Relaxed structures: I4/mcm Mo2B(101) on P63/mmc Nb2GaC(0001)

3 cells of Mo2B(101) on 7 of Nb2GaC(0001), with [010] along [1-100]; the film is strained by +0.0% and −2.1% in the plane and +0.9% along its normal. The learned potential PET-MAD placed the film on the substrate, for up to three pairs of terminations. DFT then relaxed up to 6 Å on each side of the interface, with the rest of the substrate held and the rest of the film rigid, and the same atoms of each slab alone.

The interface (21 B, 14 C, 14 Ga, 42 Mo and 28 Nb atoms), relaxed in r2SCAN+rVV10:
119
Lattice="0 5.4146 0 -10.9415 -2.7073 0 0 0 38.4" pbc="T T F"
Ga -10.938 -0.906 6.909
Ga -7.812 -0.906 6.909
Ga -4.686 -0.906 6.909
Ga -9.375 1.801 6.909
Ga -6.249 1.801 6.909
Ga -3.123 1.801 6.909
Ga -1.56 4.508 6.909
Nb -9.38 -1.805 9.011
Nb -7.817 0.902 9.011
Nb -4.691 0.902 9.011
Nb -1.565 0.902 9.011
Nb -6.254 3.61 9.011
Nb -3.128 3.61 9.011
Nb -0.002 3.61 9.011
C -9.382 0 10.235
C -6.256 0 10.235
C -3.129 0 10.235
C -0.003 0 10.235
C -7.819 2.707 10.235
C -4.692 2.707 10.235
C -1.566 2.707 10.235
Nb -7.818 -0.902 11.461
Nb -4.692 -0.902 11.461
Nb -9.381 1.805 11.461
Nb -6.255 1.805 11.461
Nb -3.129 1.805 11.461
Nb -0.003 1.805 11.461
Nb -1.566 4.512 11.461
Ga -9.378 -1.805 13.623
Ga -7.815 0.902 13.623
Ga -4.689 0.902 13.623
Ga -1.563 0.902 13.623
Ga -6.252 3.61 13.623
Ga -3.126 3.61 13.623
Ga 0 3.61 13.623
Nb -7.8 -0.918 15.751
Nb -4.676 -0.899 15.825
Nb -9.402 1.781 15.758
Nb -6.242 1.801 15.773
Nb -3.13 1.82 15.826
Nb -0.023 1.818 15.769
Nb -1.583 4.512 15.824
C -9.392 0.016 16.974
C -6.253 -0.027 17
C -10.938 2.662 17.005
C -7.832 2.68 16.951
C -4.717 2.737 17.037
C -1.549 2.726 17.047
C -3.131 0.03 17.086
Nb -9.391 -1.812 18.136
Nb -7.814 0.851 18.201
Nb -1.482 0.896 18.228
Nb -4.737 0.961 18.265
Nb -6.355 3.527 18.314
Nb -3.16 3.641 18.338
Nb -10.905 0.824 18.393
B -10.628 -1.264 20.181
B -6.797 1.457 20.282
Mo -5.482 -0.457 20.378
Mo -9.041 2.251 20.368
Mo -1.942 2.294 20.453
Mo -8.447 -0.396 20.687
B -3.308 4.158 20.655
Mo -4.742 2.382 20.831
Mo -1.21 5.03 20.762
Mo -10.73 0.409 21.934
Mo -7.076 3.139 21.975
Mo -3.445 0.473 22.081
B -8.643 1.346 22.439
Mo -10.059 -2.21 22.546
B -1.321 1.348 22.456
B -4.968 4.071 22.467
Mo -6.406 0.508 22.604
Mo -2.737 3.192 22.709
Mo -8.589 -0.449 23.839
Mo -4.957 2.277 23.879
Mo -1.268 4.982 23.869
B -10.008 1.379 24.004
B -6.396 -1.323 24.055
B -2.74 1.368 24.14
Mo -7.914 2.305 24.427
Mo -0.591 2.311 24.441
Mo -4.285 -0.403 24.46
Mo -10.154 -2.248 25.671
Mo -6.507 0.459 25.671
Mo -2.859 3.167 25.671
B -7.995 -1.335 25.965
B -4.347 1.373 25.965
B -0.7 4.08 25.965
Mo -9.479 0.457 26.253
Mo -2.184 0.457 26.253
Mo -5.832 3.164 26.253
Mo -4.394 -0.447 27.493
Mo -8.041 2.26 27.493
Mo -0.747 2.26 27.493
B -9.466 -1.344 27.7
B -5.819 1.363 27.7
B -2.172 4.071 27.7
Mo -7.359 -0.397 28.075
Mo -3.712 2.31 28.075
Mo -0.065 5.018 28.075
Mo -9.665 0.403 29.265
Mo -2.37 0.403 29.265
Mo -6.018 3.11 29.265
B -7.596 1.335 29.696
B -0.301 1.335 29.696
B -3.949 4.043 29.696
Mo -8.951 -2.197 29.889
Mo -5.304 0.51 29.889
Mo -1.657 3.217 29.889
Mo -7.462 -0.464 31.096
Mo -3.815 2.243 31.096
Mo -0.167 4.95 31.096
B -8.823 1.353 31.23
B -1.529 1.353 31.23
B -5.176 4.06 31.23
Mo -10.41 -0.321 31.534
Mo -3.116 -0.321 31.534
Mo -6.763 2.387 31.534

The strained slab of I4/mcm Mo2B(101) alone (21 B and 42 Mo atoms), relaxed in r2SCAN+rVV10:
63
Lattice="0 5.4146 0 -10.9415 -2.7073 0 0 0 25.6" pbc="T T F"
Mo -5.68 -0.343 7.216
Mo -9.328 2.365 7.216
Mo -2.033 2.365 7.216
B -10.907 -1.347 7.498
B -7.26 1.36 7.498
B -3.613 4.067 7.498
Mo -8.634 -0.439 7.7
Mo -4.987 2.268 7.7
Mo -1.34 4.976 7.7
Mo -10.787 0.502 8.848
Mo -3.492 0.502 8.848
Mo -7.14 3.209 8.848
B -8.515 1.357 9.088
B -1.221 1.357 9.088
B -4.868 4.065 9.088
Mo -10.09 -2.285 9.484
Mo -6.443 0.422 9.484
Mo -2.796 3.129 9.484
Mo -8.694 -0.398 10.684
Mo -5.047 2.309 10.684
Mo -1.399 5.017 10.684
B -6.577 -1.338 11.033
B -10.224 1.369 11.033
B -2.93 1.369 11.033
Mo -4.372 -0.433 11.253
Mo -8.02 2.275 11.253
Mo -0.725 2.275 11.253
Mo -10.225 -2.244 12.509
Mo -6.578 0.463 12.509
Mo -2.931 3.171 12.509
B -8.066 -1.331 12.803
B -4.419 1.377 12.803
B -0.772 4.084 12.803
Mo -9.55 0.461 13.091
Mo -2.256 0.461 13.091
Mo -5.903 3.168 13.091
Mo -4.465 -0.443 14.331
Mo -8.112 2.264 14.331
Mo -0.818 2.264 14.331
B -9.537 -1.34 14.538
B -5.89 1.367 14.538
B -2.243 4.074 14.538
Mo -7.431 -0.393 14.913
Mo -3.784 2.314 14.913
Mo -0.137 5.021 14.913
Mo -9.736 0.407 16.102
Mo -2.442 0.407 16.102
Mo -6.089 3.114 16.102
B -7.667 1.339 16.534
B -0.373 1.339 16.534
B -4.02 4.046 16.534
Mo -9.022 -2.193 16.727
Mo -5.375 0.514 16.727
Mo -1.728 3.221 16.727
Mo -7.533 -0.46 17.934
Mo -3.886 2.247 17.934
Mo -0.239 4.954 17.934
B -8.895 1.357 18.068
B -1.6 1.357 18.068
B -5.248 4.064 18.068
Mo -10.482 -0.317 18.372
Mo -3.187 -0.317 18.372
Mo -6.835 2.391 18.372

The interface (21 B, 14 C, 14 Ga, 42 Mo and 28 Nb atoms), relaxed in r2SCAN+rVV10:
119
Lattice="0 5.4146 0 -10.9415 -2.7073 0 0 0 38.4" pbc="T T F"
Nb -10.939 -0.903 7.118
Nb -7.813 -0.903 7.118
Nb -4.686 -0.903 7.118
Nb -9.376 1.804 7.118
Nb -6.25 1.804 7.118
Nb -3.123 1.804 7.118
Nb -1.56 4.512 7.118
C -9.376 -0.001 8.281
C -6.25 -0.001 8.281
C -3.123 -0.001 8.281
C -10.939 2.706 8.281
C -7.813 2.706 8.281
C -4.686 2.706 8.281
C -1.56 2.706 8.281
Nb -9.375 -1.805 9.492
Nb -10.938 0.903 9.492
Nb -7.811 0.903 9.492
Nb -4.685 0.903 9.492
Nb -1.559 0.903 9.492
Nb -6.248 3.61 9.492
Nb -3.122 3.61 9.492
Ga -7.815 -0.902 11.655
Ga -4.689 -0.902 11.655
Ga -9.378 1.805 11.655
Ga -6.252 1.805 11.655
Ga -3.126 1.805 11.655
Ga 0 1.805 11.655
Ga -1.563 4.512 11.655
Nb -9.39 -1.802 13.779
Nb -7.817 0.897 13.783
Nb -4.672 0.887 13.818
Nb -1.56 0.907 13.822
Nb -6.222 3.613 13.789
Nb -3.113 3.622 13.826
Nb -0.003 3.624 13.805
C -10.926 -2.698 15.043
C -9.395 0.017 15.02
C -6.24 -0.031 15.027
C -7.816 2.711 14.953
C -1.549 2.755 15.045
C -3.118 -0.037 15.069
C -4.66 2.719 15.052
Nb -10.927 -0.861 16.244
Nb -7.829 -0.928 16.174
Nb -9.345 1.845 16.247
Nb -6.274 1.813 16.162
Nb -3.08 1.793 16.209
Nb -1.534 4.536 16.311
Nb -4.684 -0.906 16.359
Ga -7.482 0.62 18.273
Ga -4.844 1.165 18.251
Ga -10.422 0.77 18.423
Ga -3.068 3.273 18.433
Ga -9.958 -1.946 18.46
Ga -6.431 3.433 18.468
Ga -2.406 0.336 18.76
Mo -0.993 2.085 20.044
Mo -4.692 -0.697 20.087
Mo -8.387 2.077 20.119
Mo -7.66 -0.773 20.55
B -6.273 1.059 20.517
B -9.929 -1.603 20.596
Mo -3.984 1.904 20.619
B -2.614 3.76 20.551
Mo -0.383 4.671 20.606
Mo -6.174 2.903 21.834
Mo -9.822 0.237 21.881
Mo -2.519 0.206 21.877
B -7.575 1.051 22.013
B -0.275 1.093 22.016
B -3.918 3.771 22.016
Mo -5.498 0.123 22.472
Mo -1.831 2.836 22.473
Mo -9.134 2.85 22.478
Mo -4.1 2.018 23.646
Mo -0.456 4.742 23.649
Mo -7.75 -0.679 23.652
B -9.291 1.085 24.033
B -1.997 1.08 24.029
B -5.642 3.777 24.008
Mo -10.724 -0.723 24.227
Mo -3.429 -0.732 24.223
Mo -7.074 1.981 24.217
Mo -5.631 0.173 25.479
Mo -9.278 2.88 25.479
Mo -1.984 2.88 25.479
B -7.119 -1.621 25.773
B -10.766 1.086 25.773
B -3.472 1.086 25.773
Mo -8.603 0.17 26.061
Mo -1.309 0.17 26.061
Mo -4.956 2.878 26.061
Mo -10.812 -0.733 27.3
Mo -3.518 -0.733 27.3
Mo -7.165 1.974 27.3
B -8.59 -1.631 27.508
B -4.943 1.077 27.508
B -1.296 3.784 27.508
Mo -6.484 -0.684 27.882
Mo -10.131 2.024 27.882
Mo -2.836 2.024 27.882
Mo -8.789 0.116 29.072
Mo -1.495 0.116 29.072
Mo -5.142 2.824 29.072
B -10.367 -1.659 29.504
B -6.72 1.049 29.504
B -3.073 3.756 29.504
Mo -4.428 0.224 29.697
Mo -8.075 2.931 29.697
Mo -0.781 2.931 29.697
Mo -6.586 -0.751 30.904
Mo -10.233 1.957 30.904
Mo -2.939 1.957 30.904
B -7.948 1.067 31.038
B -0.653 1.067 31.038
B -4.301 3.774 31.038
Mo -9.535 -0.607 31.342
Mo -5.888 2.1 31.342
Mo -2.24 4.808 31.342
